Relaxed surfaces of Te15Cr6Cd2Al4 (P31m)

Miller indices refer to the conventional cell with roughly a = 7.3 Å, c = 17.0 Å. A slab's termination, or an adsorbate's site, needn't be the most stable one. Unless it was free, the lattice is the bulk crystal's, which may come from another functional.

A (0001) slab (4 Al, 2 Cd, 6 Cr and 15 Te atoms, net moment 22 μB), relaxed in r2SCAN+rVV10 with the first 9 atoms held:
27
Lattice="7.2541 0 0 -3.627 6.2822 0 0 0 27.959" pbc="T T F"
Cr 2.422 0 12.359
Cr -1.211 2.098 12.359
Cr 2.416 4.184 12.359
Te 4.815 0 13.983
Te 1.219 2.112 13.983
Te -2.408 4.17 13.983
Cr 2.421 0 15.614
Cr -1.21 2.097 15.614
Cr 2.417 4.186 15.614
Te 2.579 0 7.189
Te -1.289 2.233 7.189
Te 2.338 4.049 7.189
Cd 0 0 8.319
Al 3.627 2.094 8.355
Al 0 4.188 8.355
Te 3.627 2.094 10.986
Te 0 4.188 10.986
Te 0 0 11.09
Te 0 0 16.877
Te 3.627 2.094 16.978
Te 0 4.188 16.978
Cd 0 0 19.646
Al 3.627 2.094 19.605
Al 0 4.188 19.605
Te 4.674 0 20.77
Te 1.29 2.234 20.77
Te -2.337 4.048 20.77
